Relaxed structures from a DFT study of interstitial O near the interface of amorphous HfO2 on amorphous In3GaZn2O8

They can include metastable forms and reference structures, such as a clean host or a free molecule. Learned potentials proposed many of the starting structures, and made any amorphous part.

A periodic cell (Ga10Hf40In30O161Zn20, charge -1, net moment 1 μB), relaxed in r2SCAN:
261
Lattice="11 0 0 0 11 0 0 0 26.6804" pbc="T T T"
O 7.874 0.971 0.043
In 1.719 9.282 0.23
O 4.383 5.66 0.311
O 5.024 0.053 0.548
O 3.459 8.254 0.686
Ga 0.857 4.133 0.771
In 9.599 1.898 0.941
O 10.52 5.438 0.914
Zn 5.071 1.938 1.057
O 0.436 7.807 1.113
O 6.994 5.383 1.492
Zn 6.926 7.475 1.47
O 7.41 9.661 1.486
O 8.88 7.389 1.585
In 9.603 9.455 1.777
O 0.586 2.657 1.94
In 4.834 9.523 1.94
O 0.691 10.243 1.881
In 1.87 0.987 1.965
O 1.953 5.091 2.008
In 3.673 6.511 2.059
Zn 7.195 0.46 2.2
In 8.9 5.303 2.327
O 3.567 2.198 2.391
Ga 0.746 6.499 2.414
O 9.218 0.46 2.483
O 6.404 2.321 2.513
Zn 5.948 4.167 2.508
O 9.132 3.235 2.76
O 5.358 7.643 2.771
O 3.112 10.448 2.92
Zn 3.028 3.826 3.29
O 2.143 7.38 3.28
O 4.592 5.051 3.488
O 5.78 10.745 3.515
O 10.519 5.954 3.67
In 1.529 9.279 3.684
Zn 4.245 0.897 3.8
O 10.26 9.116 3.878
Zn 7.748 2.438 3.957
In 10.995 3.398 3.98
O 7.901 5.639 4.243
O 0.687 1.284 4.262
In 9.936 0.147 4.508
In 5.758 6.604 4.662
In 9.234 7.401 4.653
O 1.859 3.947 4.791
O 8 0.709 4.949
O 7.277 8.118 4.852
In 6.627 9.969 5.286
O 3.493 1.353 5.469
O 9.794 3.66 5.638
O 7.052 3.107 5.677
O 3.833 6.92 5.68
O 1.84 9.32 5.746
Ga 8.09 4.662 5.85
In 1.537 1.153 6.22
In 2.616 5.269 6.209
O 4.737 9.716 6.305
O 6.316 5.528 6.359
O 10.649 0.041 6.515
O 9.895 7.934 6.546
Ga 3.343 8.482 6.507
Ga 4.254 0.419 6.878
Zn 5.501 3.598 6.858
In 7.623 1.427 6.961
Zn 0.311 9.173 6.964
O 7.444 10.35 7.187
O 5.56 1.575 7.405
O 3.828 4.235 7.493
O 8.818 5.303 7.454
O 1.016 5.526 7.46
In 10.584 3.971 7.661
O 2.734 0.293 7.886
O 0.856 2.248 7.916
Ga 9.147 7.044 7.931
O 9.084 2.316 8.076
Zn 6.353 6.062 8.172
O 2.841 8.089 8.243
In 10.32 0.571 8.563
O 7.539 7.548 8.742
O 6.337 4.071 8.793
O 0.501 9.749 8.849
Zn 1.482 6.712 8.959
In 7.03 9.665 9.079
O 10.425 7.01 9.269
Zn 5.415 1.292 9.413
Zn 2.13 1.917 9.353
In 4.316 4.441 9.549
In 2.65 9.778 9.511
O 4.979 10.358 9.585
O 7.287 1.181 9.687
In 8.026 3.345 9.735
O 9.056 10.015 9.718
O 10.056 4.219 9.791
O 5.272 6.419 9.82
O 3.986 2.422 9.878
O 2.648 5.618 10.222
Ga 10.518 8.784 10.24
O 10.437 1.178 10.524
O 2.317 0.425 10.734
O 1.361 8.004 10.689
Ga 9.81 5.887 10.758
In 7.015 7.05 11
O 8.009 5.242 11.145
In 3.753 7.164 11.114
In 8.526 0.546 11.245
O 1.648 2.924 11.172
O 6.669 9.083 11.166
O 9.177 7.642 11.313
In 10.607 3.002 11.615
O 3.574 9.131 11.6
Ga 5.17 10.114 11.562
O 8.495 2.672 11.746
Zn 0.775 0.367 11.864
In 3.569 1.888 11.93
O 4.059 4.04 12.078
In 2.035 4.742 12.097
O 10.816 9.666 12.058
O 5.44 0.869 12.229
O 10.879 5.22 12.153
O 5.4 6.712 12.531
In 1.348 8.31 12.772
Zn 8.028 4.192 12.868
In 9.141 8.782 13.086
O 8.09 10.699 13.053
O 10.794 1.463 13.173
O 2.597 6.54 13.157
Ga 4.989 5.054 13.264
O 2.586 0.972 13.555
O 5.248 9.838 13.679
O 6.386 3.999 13.765
O 10.71 7.471 13.85
O 1.192 3.857 13.929
O 7.722 7.65 13.996
Zn 5.868 8.012 13.96
Hf 6.397 0.376 14.266
Hf 10.973 5.545 14.34
Zn 3.391 10.335 14.291
O 9.189 4.565 14.365
O 2.269 8.725 14.626
Zn 9.769 0.672 14.713
Hf 1.169 1.961 14.732
O 4.328 5.227 15.005
O 5.171 1.859 15.108
Hf 3.137 6.945 15.329
O 0.495 10.945 15.425
O 8.121 0.245 15.476
Zn 8.283 6.683 15.505
O 4.897 7.926 15.625
O 10.376 2.399 15.69
Hf 5.812 3.8 15.752
O 1.474 5.844 15.776
O 9.989 5.922 16.218
O 3.152 10.677 16.217
O 5.871 10.734 16.201
O 2.419 2.343 16.284
O 7.501 2.682 16.342
O 7.019 5.33 16.317
Hf 9.189 3.863 16.381
Hf 1.402 9.694 16.705
Hf 4.342 1.116 16.895
O 7.663 7.843 17.009
O 2.475 7.754 17.222
Hf 5.818 8.877 17.192
O 10.807 8.261 17.311
Hf 7.771 0.831 17.39
O 4.774 3.309 17.386
O 0.009 4.051 17.61
Hf 0.621 6.366 17.591
Hf 1.839 3.199 17.985
O 9.466 10.684 17.95
O 8.582 4.61 18.203
Hf 7.063 5.992 18.29
O 5.278 7.257 18.317
Hf 9.08 8.732 18.323
O 5.976 1.187 18.399
O 4.533 9.869 18.481
O 7.187 9.865 18.485
O 1.568 10.49 18.471
O 9.003 2.003 18.576
O 3.324 1.85 18.7
O 2.101 5.102 18.654
O 0.76 2.057 19.223
Hf 3.586 8.123 19.332
O 6.025 4.725 19.401
Hf 5.161 2.876 19.453
Hf 9.978 3.673 19.472
O 10.667 5.965 19.456
O 8.233 7.167 19.455
O 1.557 7.75 19.804
Hf 9.796 0.451 19.856
Hf 2.336 0.617 20.01
O 10.06 9.124 20.06
Hf 5.965 10.524 20.151
O 6.889 2.736 20.477
O 3.629 6.418 20.488
Hf 1.547 5.804 20.6
O 4.674 1.039 20.72
O 8.716 4.665 20.717
O 4.986 8.761 20.683
O 2.749 9.789 20.832
O 8.074 10.852 20.789
O 0.482 0.163 21.016
O 9.698 2.166 21.038
O 0.504 4.055 20.997
O 4.243 3.68 21.103
Hf 9.31 6.516 21.097
Hf 0.748 9.058 21.297
O 2.311 1.917 21.68
O 0.138 7.002 21.923
Hf 0.412 2.288 22.133
Hf 7.628 3.644 22.112
Hf 4.415 5.529 22.137
O 8.035 7.739 22.096
O 6.116 10.124 22.222
O 6.433 5.264 22.38
O 2.305 5.667 22.495
Hf 4.111 9.255 22.543
Hf 4.155 2.182 22.626
Hf 8.014 9.711 22.629
O 10.169 9.491 22.81
O 2.08 8.555 22.863
O 8.854 5.394 23.077
O 3.935 0.163 23.182
O 6.224 2.419 23.198
O 4.849 7.375 23.24
O 8.818 2.766 23.541
O 4.086 4.109 23.569
O 0.597 0.759 23.737
O 0.437 3.357 23.842
Hf 7.289 6.666 23.786
Hf 1.411 6.889 23.802
O 8.527 0.041 24.251
O 7.356 8.665 24.347
O 3.241 2.017 24.631
Hf 10.437 10.325 24.649
Hf 9.677 4.331 24.696
Hf 7.408 1.85 24.824
O 3.883 9.236 24.845
O 10.979 5.983 24.937
O 6.079 0.261 24.965
O 5.829 5.844 24.998
O 2.852 6.283 25.037
O 0.566 8.582 25.228
Hf 4.086 0.189 25.26
Hf 1.153 1.961 25.288
Hf 3.879 4.246 25.538
O 8.477 6.232 25.48
Hf 4.511 7.384 25.545
O 8.095 3.556 25.787
Hf 7.244 9.917 26.069
O 10.799 0.648 26.202
O 5.404 3.074 26.208
O 10.641 3.185 26.228
O 9.282 9.219 26.229
O 2.19 3.544 26.337
Hf 10.064 7.199 26.345
Zn 6.734 4.792 26.368
O 2.351 0.349 26.492
O 6.024 8.309 26.595

A periodic cell (Ga10Hf40In30O161Zn20, charge -1, net moment 1 μB), relaxed in r2SCAN:
261
Lattice="11 0 0 0 11 0 0 0 26.6804" pbc="T T T"
O 4.385 5.769 0.337
In 1.729 9.27 0.263
O 5.035 0.06 0.551
Ga 0.835 4.112 0.749
O 3.483 8.286 0.726
In 9.625 1.869 0.934
O 10.52 5.428 0.952
Zn 5.048 1.918 1.098
O 0.426 7.805 1.143
O 7.021 5.335 1.424
Zn 6.917 7.422 1.424
O 7.42 9.692 1.466
O 8.863 7.378 1.607
In 9.605 9.43 1.792
O 0.581 2.638 1.92
O 0.692 10.239 1.9
In 1.876 0.976 1.975
O 1.953 5.077 1.986
In 4.867 9.529 1.956
In 3.66 6.536 2.102
Zn 7.207 0.464 2.226
O 3.557 2.183 2.434
Zn 5.922 4.154 2.422
In 8.886 5.288 2.351
Ga 0.734 6.469 2.422
O 9.226 0.447 2.479
O 6.421 2.308 2.513
O 9.138 3.223 2.77
O 5.39 7.634 2.764
O 3.119 10.429 2.934
Zn 3.023 3.831 3.293
O 2.12 7.358 3.308
O 4.603 5.042 3.46
O 5.783 10.74 3.532
O 10.509 5.942 3.689
In 1.524 9.269 3.694
Zn 4.231 0.873 3.834
O 10.253 9.112 3.891
Zn 7.74 2.449 3.967
In 10.987 3.396 3.988
O 7.882 5.635 4.247
O 0.68 1.291 4.269
In 9.932 0.149 4.511
In 5.762 6.589 4.661
In 9.228 7.397 4.665
O 1.849 3.965 4.787
O 7.994 0.707 4.948
O 7.272 8.109 4.881
In 6.625 9.962 5.307
O 3.482 1.351 5.493
O 9.776 3.654 5.644
O 7.032 3.105 5.682
O 3.827 6.918 5.674
O 1.832 9.319 5.753
Ga 8.072 4.658 5.859
In 1.524 1.151 6.233
In 2.596 5.275 6.222
O 4.729 9.716 6.319
O 6.298 5.52 6.368
O 10.638 0.042 6.518
Ga 3.337 8.477 6.512
O 9.883 7.937 6.555
Ga 4.243 0.416 6.903
Zn 5.48 3.594 6.87
In 7.609 1.433 6.958
Zn 0.303 9.173 6.971
O 7.441 10.357 7.201
O 5.549 1.575 7.421
O 3.808 4.237 7.503
O 8.8 5.31 7.454
O 0.992 5.528 7.468
In 10.558 3.973 7.671
O 2.716 0.292 7.897
O 0.835 2.252 7.921
Ga 9.118 7.052 7.935
O 9.058 2.319 8.087
Zn 6.334 6.059 8.18
O 2.817 8.087 8.242
In 10.292 0.571 8.566
O 7.51 7.555 8.746
O 6.316 4.07 8.804
O 0.476 9.754 8.853
Zn 1.451 6.716 8.968
In 7.008 9.676 9.093
O 10.386 7.01 9.28
Zn 5.402 1.3 9.432
Zn 2.108 1.921 9.358
In 2.624 9.777 9.515
In 4.293 4.442 9.562
O 4.965 10.367 9.588
O 7.27 1.181 9.717
O 9.033 10.018 9.729
In 7.996 3.34 9.759
O 10.023 4.222 9.797
O 5.253 6.418 9.829
O 3.964 2.423 9.888
O 2.624 5.624 10.222
Ga 10.486 8.785 10.244
O 10.409 1.187 10.522
O 2.292 0.431 10.735
O 1.314 8.004 10.684
Ga 9.774 5.888 10.771
In 6.989 7.057 11.007
In 3.735 7.161 11.122
O 1.626 2.932 11.178
O 7.978 5.242 11.166
O 6.656 9.099 11.183
In 8.513 0.541 11.271
O 9.14 7.641 11.33
In 10.581 3.012 11.612
O 3.536 9.133 11.555
Ga 5.138 10.11 11.573
O 8.47 2.674 11.771
Zn 0.747 0.364 11.852
In 3.536 1.894 11.938
O 4.038 4.055 12.078
In 2.007 4.756 12.099
O 10.774 9.673 12.057
O 5.413 0.878 12.241
O 10.849 5.221 12.16
O 5.385 6.74 12.542
In 1.316 8.324 12.758
Zn 8.014 4.194 12.907
O 2.577 6.564 13.139
In 9.117 8.77 13.108
O 8.098 10.718 13.106
O 10.769 1.464 13.155
Ga 4.958 5.081 13.265
O 2.562 0.958 13.562
O 5.189 9.829 13.645
O 6.361 4.056 13.797
O 1.174 3.864 13.925
O 10.694 7.473 13.851
Zn 5.847 8.021 13.999
O 7.704 7.685 14.076
Hf 6.325 0.394 14.257
Zn 3.357 10.344 14.346
O 9.186 4.532 14.4
Hf 10.943 5.549 14.357
O 2.227 8.76 14.6
Zn 9.697 0.672 14.666
Hf 1.126 1.977 14.705
O 4.277 5.268 14.991
O 5.169 1.909 15.107
Hf 3.089 6.991 15.312
O 0.393 10.894 15.401
O 8.031 0.362 15.505
Zn 8.271 6.735 15.605
O 10.383 2.385 15.673
O 4.854 7.944 15.661
Hf 5.772 3.874 15.774
O 1.468 5.851 15.778
O 5.714 10.703 16.117
O 2.436 2.362 16.206
O 9.983 5.949 16.218
O 6.918 5.425 16.349
O 3.027 10.707 16.294
O 7.453 2.792 16.389
Hf 9.23 3.851 16.441
Hf 1.288 9.718 16.725
Hf 4.292 1.155 16.853
O 7.629 7.919 17.073
O 2.35 7.827 17.162
Hf 5.777 8.932 17.208
Hf 7.798 0.938 17.397
O 4.591 3.413 17.361
O 10.702 8.295 17.409
O 0.157 4.151 17.567
Hf 0.631 6.439 17.6
Hf 2.067 3.367 17.875
O 9.457 10.689 17.923
O 9.257 2.182 18.221
O 8.63 4.71 18.203
O 5.942 1.268 18.297
Hf 6.993 5.985 18.332
O 5.248 7.353 18.394
O 7.144 10.007 18.41
Hf 8.963 8.769 18.47
O 4.483 9.922 18.538
O 1.243 10.687 18.504
O 3.34 1.858 18.668
O 2.211 5.224 18.684
O 0.91 2.215 19.1
Hf 10.502 0.766 19.242
Hf 10.078 3.833 19.443
O 5.995 4.73 19.378
Hf 5.213 2.934 19.455
O 10.731 5.946 19.484
O 8.139 7.145 19.496
Hf 3.704 8.189 19.486
O 1.642 7.758 19.803
Hf 2.503 0.661 20.105
Hf 6.05 10.722 20.146
O 10.048 8.659 20.199
O 6.856 2.35 20.483
Hf 1.609 5.815 20.639
O 4.525 1.043 20.712
O 9.829 2.115 20.717
O 3.724 6.529 20.663
O 8.098 10.471 20.68
O 8.763 4.664 20.755
O 2.756 9.77 20.826
O 5.116 9.011 20.885
O 0.514 0.15 20.96
O 0.567 4.042 21.023
Hf 9.344 6.585 21.095
O 4.31 3.678 21.164
Hf 0.734 9.039 21.26
O 2.282 1.897 21.718
Hf 7.533 3.508 21.899
O 0.214 6.953 21.953
Hf 0.321 2.232 22.1
O 7.97 7.703 22.081
Hf 4.465 5.505 22.25
O 6.589 10.822 22.162
O 6.478 5.216 22.39
O 2.338 5.644 22.545
Hf 3.969 9.188 22.632
Hf 8.193 9.634 22.579
Hf 4.176 2.17 22.663
O 10.248 9.426 22.833
O 2.05 8.559 22.874
O 8.964 5.537 23.096
O 4.134 0.095 23.159
O 6.206 2.444 23.239
O 8.91 2.703 23.238
O 4.858 7.401 23.287
O 4.071 4.066 23.646
O 0.599 0.732 23.723
O 0.447 3.322 23.815
Hf 7.319 6.644 23.793
Hf 1.389 6.856 23.824
O 8.638 10.983 24.238
O 7.36 8.684 24.295
Hf 9.714 4.295 24.534
Hf 7.528 1.746 24.637
O 3.22 1.897 24.594
Hf 10.511 10.28 24.685
O 3.811 9.234 24.873
O 6.128 0.252 24.964
O 5.807 5.831 24.995
O 10.996 5.928 24.974
O 2.857 6.303 25.059
O 0.603 8.53 25.248
Hf 4.125 0.169 25.292
Hf 1.169 1.942 25.269
O 8.06 3.534 25.477
O 8.451 6.256 25.521
Hf 3.867 4.336 25.607
Hf 4.53 7.398 25.584
Hf 7.307 9.921 26.05
O 10.851 0.619 26.203
O 10.606 3.181 26.198
O 9.319 9.192 26.236
O 2.18 3.538 26.306
Zn 6.788 4.72 26.295
O 5.31 3.193 26.387
Hf 10.062 7.147 26.368
O 2.377 0.334 26.517
O 7.938 1 26.634
O 6.059 8.329 26.568

A periodic cell (Ga10Hf40In30O161Zn20, charge -2), relaxed in r2SCAN:
261
Lattice="11 0 0 0 11 0 0 0 26.6804" pbc="T T T"
O 7.862 0.959 0.066
In 1.727 9.27 0.221
O 4.407 5.653 0.319
O 4.985 0.073 0.569
O 3.468 8.251 0.691
Ga 0.873 4.134 0.761
In 9.59 1.924 0.918
O 10.538 5.442 0.945
Zn 5.062 1.955 1.053
O 0.447 7.805 1.118
O 7.003 5.397 1.5
Zn 6.937 7.489 1.479
O 7.411 9.654 1.485
O 8.893 7.396 1.611
In 9.607 9.468 1.775
In 1.874 0.988 1.942
O 0.59 2.662 1.938
In 4.839 9.527 1.938
O 0.697 10.242 1.877
O 1.967 5.09 2.007
Zn 7.194 0.475 2.15
In 3.679 6.515 2.053
In 8.905 5.308 2.336
O 3.562 2.204 2.392
Ga 0.749 6.491 2.415
O 9.222 0.474 2.476
O 6.396 2.335 2.513
Zn 5.94 4.181 2.489
O 9.132 3.241 2.766
O 5.361 7.649 2.779
O 3.112 10.454 2.924
Zn 3.028 3.832 3.29
O 2.146 7.376 3.285
O 4.595 5.057 3.493
O 5.788 10.759 3.505
O 10.529 5.957 3.685
In 1.532 9.278 3.675
Zn 4.245 0.902 3.794
O 10.264 9.13 3.881
Zn 7.738 2.437 3.951
In 10.997 3.404 3.977
O 0.687 1.298 4.268
O 7.907 5.65 4.251
In 9.938 0.162 4.499
In 9.238 7.413 4.647
In 5.762 6.609 4.663
O 1.862 3.954 4.796
O 7.28 8.126 4.86
O 8.003 0.719 4.952
In 6.629 9.982 5.274
O 3.499 1.36 5.468
O 9.802 3.67 5.642
O 7.056 3.115 5.679
O 3.838 6.929 5.686
O 1.839 9.326 5.742
Ga 8.096 4.667 5.852
In 1.54 1.161 6.219
In 2.619 5.278 6.209
O 4.738 9.726 6.299
O 6.319 5.535 6.364
O 10.648 0.052 6.514
O 9.896 7.941 6.545
Ga 3.343 8.494 6.505
Ga 4.258 0.428 6.879
Zn 5.505 3.608 6.863
In 7.626 1.434 6.962
Zn 0.31 9.185 6.96
O 7.441 10.357 7.183
O 5.562 1.585 7.408
O 3.831 4.248 7.498
O 8.819 5.311 7.458
O 1.02 5.537 7.461
In 10.588 3.982 7.663
O 2.736 0.299 7.882
O 0.86 2.258 7.916
Ga 9.146 7.054 7.931
O 9.086 2.326 8.077
Zn 6.351 6.071 8.177
O 2.841 8.1 8.241
In 10.325 0.582 8.565
O 7.539 7.558 8.742
O 6.336 4.079 8.799
O 0.502 9.758 8.847
Zn 1.483 6.724 8.96
In 7.032 9.677 9.078
O 10.424 7.02 9.269
Zn 5.418 1.302 9.421
Zn 2.127 1.927 9.358
In 2.652 9.787 9.513
In 4.312 4.451 9.559
O 4.982 10.367 9.578
O 7.292 1.185 9.684
In 8.03 3.355 9.736
O 9.058 10.026 9.715
O 10.059 4.229 9.791
O 5.273 6.428 9.825
O 3.984 2.429 9.878
O 2.643 5.631 10.221
Ga 10.518 8.797 10.243
O 10.441 1.189 10.526
O 2.313 0.435 10.732
O 1.357 8.02 10.688
Ga 9.81 5.898 10.759
In 7.016 7.064 11.008
O 8.01 5.255 11.142
In 3.752 7.169 11.126
In 8.532 0.555 11.248
O 1.646 2.937 11.171
O 6.675 9.099 11.166
O 9.179 7.655 11.315
In 10.606 3.011 11.627
O 3.58 9.142 11.587
Ga 5.173 10.127 11.563
O 8.494 2.683 11.741
Zn 0.783 0.381 11.882
In 3.568 1.901 11.935
O 4.055 4.06 12.064
In 2.027 4.754 12.104
O 10.813 9.68 12.06
O 5.437 0.881 12.215
O 10.873 5.23 12.154
O 5.406 6.727 12.532
In 1.342 8.319 12.773
Zn 8.027 4.203 12.871
O 2.607 6.556 13.138
In 9.141 8.79 13.098
O 8.098 10.717 13.06
O 10.783 1.475 13.177
Ga 4.989 5.066 13.259
O 2.562 0.981 13.544
O 6.372 3.986 13.733
O 5.254 9.857 13.678
O 10.71 7.478 13.848
O 1.181 3.865 13.931
O 7.725 7.637 13.989
Zn 5.877 8.028 13.968
Hf 6.399 0.391 14.285
Zn 3.391 10.359 14.295
O 9.183 4.557 14.368
Hf 10.958 5.551 14.354
O 2.275 8.737 14.61
Zn 9.759 0.676 14.712
Hf 1.156 1.969 14.755
O 4.317 5.234 14.991
O 5.14 1.848 15.081
Hf 3.135 6.96 15.324
O 0.484 10.952 15.429
O 8.134 0.2 15.5
Zn 8.261 6.699 15.541
O 4.89 7.948 15.618
O 10.364 2.399 15.693
Hf 5.803 3.784 15.732
O 1.464 5.868 15.77
O 9.98 5.929 16.217
O 3.136 10.701 16.205
O 5.871 10.761 16.206
O 2.383 2.37 16.31
O 7.492 2.656 16.299
O 6.984 5.328 16.299
Hf 9.168 3.865 16.396
Hf 1.399 9.699 16.715
Hf 4.339 1.126 16.929
O 7.653 7.891 16.996
O 2.457 7.775 17.203
Hf 5.813 8.907 17.195
O 10.779 8.272 17.342
Hf 7.775 0.82 17.399
O 4.799 3.257 17.353
O 10.995 4.057 17.612
Hf 0.622 6.391 17.6
Hf 1.807 3.186 18.028
O 9.477 10.668 18.06
O 8.543 4.629 18.186
Hf 6.946 5.961 18.302
O 5.22 7.315 18.291
O 5.987 1.194 18.398
Hf 9.036 8.698 18.386
O 8.997 2.064 18.533
O 4.521 9.93 18.47
O 7.178 9.886 18.492
O 1.606 10.481 18.471
O 3.313 1.876 18.72
O 2.101 5.097 18.656
O 0.707 2.021 19.252
Hf 3.582 8.168 19.334
O 5.908 4.771 19.368
O 10.654 5.94 19.441
O 8.111 7.138 19.437
Hf 5.234 2.915 19.478
Hf 9.939 3.783 19.474
Hf 9.812 0.607 19.838
O 1.552 7.727 19.761
Hf 2.366 0.603 20.038
O 10.014 8.68 20.177
Hf 5.982 10.601 20.167
O 3.638 6.471 20.512
O 6.822 2.45 20.593
Hf 1.569 5.811 20.603
O 4.532 0.955 20.719
O 8.678 4.733 20.733
O 5.011 8.822 20.669
O 2.73 9.743 20.833
O 8.191 10.787 20.775
O 0.432 0.084 20.967
O 0.526 4.063 20.978
O 9.641 2.268 21.056
O 4.237 3.649 21.117
Hf 9.308 6.631 21.059
Hf 0.733 9.003 21.303
O 2.268 1.894 21.704
O 0.182 6.953 21.946
Hf 7.604 3.523 22
Hf 0.394 2.342 22.136
Hf 4.451 5.503 22.113
O 7.964 7.753 22.077
O 6.146 10.184 22.223
O 6.457 5.2 22.379
O 2.337 5.643 22.493
Hf 4.122 9.246 22.525
Hf 4.152 2.161 22.632
Hf 8.031 9.713 22.62
O 10.179 9.455 22.835
O 2.096 8.528 22.866
O 8.921 5.492 23.101
O 3.924 0.14 23.193
O 4.878 7.369 23.226
O 6.176 2.398 23.269
O 8.776 2.785 23.542
O 4.084 4.105 23.568
O 0.566 0.782 23.728
O 0.436 3.388 23.832
Hf 7.307 6.638 23.753
Hf 1.426 6.858 23.794
O 8.528 0.037 24.264
O 7.39 8.642 24.355
O 3.24 2.004 24.628
Hf 9.654 4.356 24.675
Hf 10.438 10.328 24.651
Hf 7.378 1.868 24.842
O 3.889 9.22 24.852
O 6.081 0.234 24.99
O 5.842 5.83 24.991
O 0.003 5.978 24.972
O 2.876 6.269 25.041
O 0.574 8.582 25.23
Hf 4.087 0.174 25.262
Hf 1.153 1.968 25.279
Hf 3.908 4.242 25.532
O 8.479 6.202 25.521
Hf 4.531 7.374 25.532
O 8.13 3.536 25.836
Hf 7.265 9.896 26.052
O 10.797 0.664 26.203
O 5.436 3.059 26.194
O 10.664 3.205 26.218
O 9.301 9.217 26.242
O 2.216 3.537 26.338
Zn 6.787 4.823 26.361
Hf 10.076 7.192 26.351
O 2.339 0.343 26.48
O 6.03 8.306 26.597
